Relaxed structures from a DFT study of an adlayer of CH3CH(CH2)CH3 on Al/Rh-terminated RhAl(110)

They can include metastable forms and reference structures, such as a clean host or a free molecule. Learned potentials proposed many of the starting structures, and made any amorphous part.

A slab (Al32C32H72Rh32), relaxed in rev-vdW-DF2 with the first 32 atoms held:
168
Lattice="10.3569 0 0 -3.4523 9.7646 0 0 0 25" pbc="T T F"
Rh 0.863 1.221 6
Al 3.452 1.221 6
Rh 6.042 1.221 6
Al 8.631 1.221 6
Al 0 3.662 6
Rh 2.589 3.662 6
Al 5.178 3.662 6
Rh 7.768 3.662 6
Rh -0.863 6.103 6
Al 1.726 6.103 6
Rh 4.315 6.103 6
Al 6.905 6.103 6
Al -1.726 8.544 6
Rh 0.863 8.544 6
Al 3.452 8.544 6
Rh 6.042 8.544 6
Al 0 0 8.114
Rh 2.589 0 8.114
Al 5.178 0 8.114
Rh 7.768 0 8.114
Rh -0.863 2.441 8.114
Al 1.726 2.441 8.114
Rh 4.315 2.441 8.114
Al 6.905 2.441 8.114
Al -1.726 4.882 8.114
Rh 0.863 4.882 8.114
Al 3.452 4.882 8.114
Rh 6.042 4.882 8.114
Rh -2.589 7.324 8.114
Al 0 7.324 8.114
Rh 2.589 7.324 8.114
Al 5.179 7.324 8.114
Rh 0.871 1.211 10.161
Al 3.526 1.223 10.22
Rh 6.072 1.215 10.176
Al 8.609 1.268 10.212
Al -0.019 3.721 10.242
Rh 7.754 3.672 10.205
Rh -0.875 6.103 10.168
Rh 4.278 6.077 10.202
Al 6.916 6.055 10.239
Al -1.665 8.537 10.207
Rh 0.901 8.517 10.181
Rh 6.025 8.53 10.155
Al 5.201 3.644 10.277
Rh 2.575 3.678 10.263
Al 1.702 6.15 10.333
Al 3.403 8.557 10.282
Al 10.3 0.032 12.141
Rh 7.68 0.135 12.239
Al 1.714 2.345 12.203
Rh 4.513 2.336 12.247
Rh 9.421 2.563 12.214
Rh -2.423 7.238 12.165
Al 5.153 7.301 12.2
Rh -0.575 9.656 12.171
Rh 6.052 4.854 12.296
Rh 0.641 5.085 12.294
Rh 2.647 7.397 12.448
Al 3.356 4.857 12.512
Al 6.931 2.423 13.268
Al 8.494 4.932 13.277
Al 0.024 7.381 13.356
Al 1.819 9.716 13.358
C 7.256 8.756 13.77
H 7.628 7.652 13.866
H 4.213 9.361 13.92
H 2.531 0.421 14.017
C 2.139 1.483 13.97
H -0.325 2.888 14.032
H 1.825 3.429 14.002
H 4.974 5.314 14.135
C 2.298 4.368 14.243
H -2.248 9.237 14.211
H 3.029 2.023 14.294
H 1.45 5.106 14.298
H 8.822 1.02 14.437
H 5.559 7.822 14.358
C 8.487 0.002 14.62
H 4.655 3.296 14.6
H 6.284 6.345 14.737
C 6.093 8.706 14.722
H 0.337 0.765 14.812
C 3.08 7.185 14.75
H 2.227 6.535 14.893
C 5.359 5.852 15.041
C 1.044 1.549 15.052
C 0.118 2.742 15.067
H 2.761 8.183 15.074
H 4.096 0.787 15.232
H 8.195 3.272 15.154
H -2.103 6.385 15.214
H -1.456 8.235 15.158
H 5.685 1.419 15.332
C 7.309 2.673 15.347
H 0.514 3.717 15.327
H -0.641 5.476 15.323
C -0.412 8.002 15.347
H 0.118 8.944 15.282
C 5.133 0.485 15.424
C -1.735 5.368 15.383
H 7.839 0.036 15.503
H 6.554 3.458 15.47
C 4.149 3.316 15.583
C 2.967 4.239 15.637
H -0.717 2.537 15.719
H 5.684 5.066 15.717
C 4.301 6.791 15.656
H 3.875 2.302 15.821
H 3.338 5.228 15.777
H 4.755 7.749 15.797
C 6.609 8.457 16.137
H 7.068 7.471 16.185
H 2.087 0.167 16.303
C 1.665 1.171 16.383
H 4.875 3.594 16.352
H 0.957 5.812 16.376
H -2.969 9.168 16.389
H 9.36 0.855 16.62
H 6.861 1.032 16.631
H 2.49 1.819 16.618
H 1.753 7.34 16.655
C 7.429 1.939 16.752
H 7.744 3.994 16.762
H -1.137 6.665 16.755
C -0.373 7.417 16.78
C 5.058 0 16.926
C 8.257 4.93 16.868
H 5.857 8.524 16.933
H 0.907 8.954 16.864
H 1.379 3.359 16.997
C 2.288 3.948 17.017
C 0.933 6.717 16.989
H 3.535 8.683 16.995
H 0.974 1.208 17.237
H 6.325 5.921 17.222
C 4.106 6.398 17.175
C 8.786 1.471 17.303
H -0.083 4.179 17.35
H 4.409 5.367 17.391
H 3.096 6.52 17.545
H 9.42 2.295 17.637
H 2.998 3.387 17.642
H 2.075 4.855 17.57
H 4.597 2.031 17.732
C 7.285 5.779 17.7
C 2.81 9.151 17.664
H 5.974 3.321 17.779
C -0.936 4.648 17.83
H 4.744 7.045 17.795
C 4.387 0.985 17.929
H 3.306 0.868 17.965
C 6.814 2.651 17.992
H 1.107 6.439 18.04
H 7.671 6.763 17.979
H -1.645 8.824 17.989
C -0.764 8.177 18.082
H 8.598 0.854 18.198
H 6.802 0.097 18.294
H -0.588 5.546 18.343
H 2.444 8.377 18.355
H 7.557 3.232 18.538
H 0.039 8.754 18.54
H -1.269 3.982 18.638
H 7.09 5.249 18.645
H 6.467 1.9 18.708
H -1.023 7.409 18.828
H 4.742 0.775 18.951
